Relaxed structures from a DFT study of Te on Si's site next to interstitial O in Si (Fd-3m)

They can include metastable forms, forms that only their symmetry keeps from distorting, and reference structures, such as a clean host or a free molecule. Many lattices were held, and may come from another functional. Learned potentials proposed many of the starting structures, and made any amorphous part.

A supercell with the defect (1 O, 63 Si and 1 Te atoms), relaxed in r2SCAN:
65
Lattice="10.8884 0 0 0 0 10.8885 0 -10.8885 0" pbc="T T T"
Si 6.191 -4.77 0.632
Si 0.62 -10.125 0.673
Si 8.804 -7.5 0.7
Si 3.402 -7.432 0.678
Si 0.656 -4.777 0.674
Si 8.859 -2.029 0.654
Si 6.112 -10.136 0.775
Te 3.13 -2.1 0.955
Si 2.042 -6.087 2.042
Si 7.48 -6.111 2.037
Si 10.225 -3.371 2.027
Si 7.493 -0.681 2.027
Si 4.743 -8.771 2.07
Si 10.175 -8.821 2.06
Si 4.993 -3.55 2.195
Si 1.751 -0.358 2.332
Si 8.838 -10.218 3.412
Si 0.686 -7.478 3.397
Si 6.133 -7.475 3.414
Si 3.412 -4.778 3.429
Si 8.861 -4.751 3.377
Si 6.181 -2.022 3.436
Si 3.41 -10.124 3.462
Si 0.61 -2.03 3.475
Si 10.224 -6.105 4.746
Si 2.058 -3.371 4.747
Si 4.78 -0.657 4.749
Si 7.481 -8.852 4.762
Si 2.023 -8.821 4.796
Si 4.751 -6.176 4.764
Si 7.512 -3.409 4.751
Si 10.165 -0.683 4.809
Si 6.165 -4.847 6.043
Si 0.674 -10.22 6.136
Si 6.125 -10.212 6.141
Si 8.869 -7.501 6.103
Si 0.706 -4.751 6.108
Si 8.833 -2.067 6.142
Si 3.432 -2.03 6.113
Si 3.384 -7.502 6.168
Si 4.813 -3.487 7.341
Si 4.77 -8.852 7.509
Si 10.21 -8.853 7.489
Si 7.511 -6.152 7.463
Si 2.045 -6.111 7.489
Si 10.223 -3.409 7.463
Si 2.061 -0.682 7.481
Si 7.508 -0.68 7.466
Si 6.323 -2.302 8.644
Si 8.831 -10.209 8.848
Si 0.664 -7.47 8.837
Si 6.131 -7.484 8.84
Si 3.45 -4.769 8.777
Si 8.925 -4.842 8.811
Si 0.65 -2.021 8.792
Si 3.304 -10.128 8.862
O 5.245 -1.676 9.694
Si 1.89 -3.549 9.98
Si 7.463 -8.851 10.202
Si 2.005 -8.767 10.227
Si 10.207 -6.172 10.222
Si 4.784 -6.101 10.185
Si 7.624 -3.481 10.162
Si 10.221 -0.657 10.192
Si 4.546 -0.427 10.423

A supercell with the defect (1 O, 63 Si and 1 Te atoms), relaxed in HSE06:
65
Lattice="10.8884 0 0 0 0 10.8885 0 -10.8885 0" pbc="T T T"
Si 6.191 -4.77 0.632
Si 0.619 -10.124 0.671
Si 8.802 -7.502 0.7
Si 3.403 -7.434 0.678
Si 0.657 -4.776 0.673
Si 8.859 -2.031 0.654
Si 6.11 -10.138 0.778
Te 3.125 -2.107 0.96
Si 2.044 -6.087 2.04
Si 7.48 -6.11 2.038
Si 10.227 -3.37 2.025
Si 7.495 -0.681 2.028
Si 4.744 -8.771 2.071
Si 10.176 -8.822 2.06
Si 4.992 -3.548 2.194
Si 1.751 -0.355 2.332
Si 8.839 -10.218 3.413
Si 0.688 -7.479 3.395
Si 6.134 -7.474 3.415
Si 3.413 -4.778 3.427
Si 8.863 -4.751 3.376
Si 6.183 -2.021 3.437
Si 3.413 -10.123 3.463
Si 0.612 -2.029 3.473
Si 10.227 -6.105 4.745
Si 2.06 -3.371 4.745
Si 7.482 -8.852 4.762
Si 2.024 -8.822 4.795
Si 4.75 -6.176 4.764
Si 7.512 -3.41 4.75
Si 4.781 -0.658 4.75
Si 10.166 -0.684 4.808
Si 6.165 -4.848 6.042
Si 0.674 -10.219 6.135
Si 6.125 -10.211 6.141
Si 8.869 -7.5 6.103
Si 0.707 -4.75 6.108
Si 8.835 -2.068 6.141
Si 3.431 -2.032 6.113
Si 3.384 -7.503 6.17
Si 4.813 -3.488 7.34
Si 4.769 -8.853 7.51
Si 10.211 -8.852 7.489
Si 7.511 -6.152 7.463
Si 2.045 -6.11 7.49
Si 10.225 -3.41 7.463
Si 2.059 -0.681 7.48
Si 7.51 -0.68 7.464
Si 6.32 -2.299 8.645
Si 8.831 -10.209 8.848
Si 0.662 -7.468 8.837
Si 6.131 -7.485 8.841
Si 3.451 -4.771 8.777
Si 8.925 -4.841 8.811
Si 0.649 -2.02 8.791
Si 3.301 -10.129 8.864
O 5.24 -1.67 9.687
Si 1.891 -3.548 9.981
Si 7.461 -8.853 10.203
Si 2.004 -8.765 10.227
Si 10.205 -6.171 10.224
Si 4.784 -6.101 10.185
Si 7.623 -3.48 10.161
Si 10.221 -0.658 10.192
Si 4.538 -0.434 10.428

A supercell with the defect (1 O, 63 Si and 1 Te atoms), relaxed in PBEsol:
65
Lattice="10.8884 0 0 0 0 10.8885 0 -10.8885 0" pbc="T T T"
Si 6.195 -4.76 0.622
Si 0.623 -10.119 0.661
Si 8.793 -7.502 0.708
Si 3.408 -7.426 0.674
Si 0.656 -4.777 0.676
Si 8.864 -2.026 0.651
Si 6.115 -10.142 0.766
Te 3.1 -2.101 0.985
Si 2.043 -6.088 2.041
Si 7.473 -6.101 2.039
Si 10.226 -3.368 2.024
Si 7.498 -0.68 2.022
Si 4.748 -8.77 2.059
Si 10.178 -8.823 2.059
Si 4.987 -3.547 2.191
Si 1.724 -0.334 2.358
Si 8.842 -10.223 3.411
Si 0.688 -7.48 3.392
Si 6.134 -7.476 3.413
Si 3.41 -4.779 3.428
Si 8.862 -4.747 3.375
Si 6.182 -2.016 3.432
Si 3.419 -10.117 3.459
Si 0.602 -2.035 3.482
Si 10.228 -6.103 4.741
Si 2.061 -3.369 4.744
Si 7.509 -3.407 4.748
Si 4.784 -0.652 4.745
Si 7.487 -8.851 4.756
Si 2.022 -8.821 4.793
Si 4.744 -6.185 4.764
Si 10.154 -0.69 4.82
Si 6.166 -4.853 6.034
Si 0.675 -10.223 6.132
Si 6.126 -10.204 6.136
Si 8.874 -7.5 6.099
Si 0.707 -4.747 6.106
Si 3.433 -2.026 6.107
Si 3.374 -7.502 6.178
Si 8.816 -2.068 6.158
Si 4.815 -3.484 7.329
Si 4.773 -8.851 7.507
Si 10.216 -8.852 7.485
Si 7.515 -6.151 7.458
Si 2.043 -6.099 7.497
Si 10.225 -3.408 7.463
Si 2.064 -0.681 7.476
Si 7.493 -0.666 7.478
Si 6.321 -2.307 8.648
Si 8.834 -10.203 8.845
Si 0.668 -7.472 8.836
Si 6.135 -7.481 8.834
Si 8.937 -4.852 8.808
Si 3.46 -4.76 8.777
Si 0.653 -2.017 8.79
Si 3.315 -10.138 8.859
O 5.216 -1.747 9.733
Si 1.894 -3.546 9.987
Si 2.02 -8.766 10.223
Si 7.463 -8.849 10.198
Si 10.208 -6.182 10.231
Si 4.791 -6.097 10.179
Si 7.64 -3.481 10.157
Si 10.225 -0.654 10.185
Si 4.534 -0.449 10.436

A supercell with the defect (1 O, 63 Si and 1 Te atoms), relaxed in RPBE:
65
Lattice="10.8884 0 0 0 0 10.8885 0 -10.8885 0" pbc="T T T"
Si 6.196 -4.763 0.623
Si 0.62 -10.118 0.661
Si 8.795 -7.502 0.705
Si 3.408 -7.428 0.674
Si 0.656 -4.778 0.674
Si 8.864 -2.027 0.651
Si 6.114 -10.138 0.77
Te 3.096 -2.104 0.989
Si 2.043 -6.089 2.041
Si 7.476 -6.103 2.038
Si 10.227 -3.369 2.024
Si 7.497 -0.68 2.023
Si 4.747 -8.768 2.064
Si 10.177 -8.823 2.058
Si 4.99 -3.549 2.189
Si 1.721 -0.325 2.361
Si 8.841 -10.221 3.411
Si 0.688 -7.481 3.392
Si 6.135 -7.473 3.413
Si 3.412 -4.779 3.427
Si 8.863 -4.748 3.374
Si 6.183 -2.018 3.432
Si 3.419 -10.117 3.462
Si 0.603 -2.031 3.481
Si 10.228 -6.104 4.741
Si 2.061 -3.369 4.743
Si 7.51 -3.409 4.748
Si 4.784 -0.655 4.745
Si 7.485 -8.851 4.757
Si 2.022 -8.821 4.794
Si 4.745 -6.182 4.765
Si 10.155 -0.687 4.818
Si 6.167 -4.852 6.036
Si 0.674 -10.222 6.133
Si 6.126 -10.205 6.136
Si 8.873 -7.5 6.099
Si 0.708 -4.747 6.104
Si 3.434 -2.028 6.107
Si 3.377 -7.502 6.175
Si 8.82 -2.068 6.153
Si 4.815 -3.486 7.331
Si 4.771 -8.852 7.508
Si 10.214 -8.852 7.487
Si 7.514 -6.153 7.459
Si 2.042 -6.103 7.493
Si 10.226 -3.409 7.461
Si 2.063 -0.682 7.477
Si 7.497 -0.669 7.474
Si 6.325 -2.306 8.645
Si 8.833 -10.204 8.846
Si 0.668 -7.471 8.836
Si 6.134 -7.483 8.835
Si 8.937 -4.851 8.806
Si 3.457 -4.765 8.775
Si 0.653 -2.02 8.79
Si 3.313 -10.136 8.859
O 5.224 -1.734 9.735
Si 1.894 -3.55 9.985
Si 7.462 -8.85 10.199
Si 2.017 -8.766 10.223
Si 10.207 -6.181 10.229
Si 4.789 -6.098 10.181
Si 7.64 -3.483 10.156
Si 10.224 -0.656 10.186
Si 4.53 -0.443 10.441
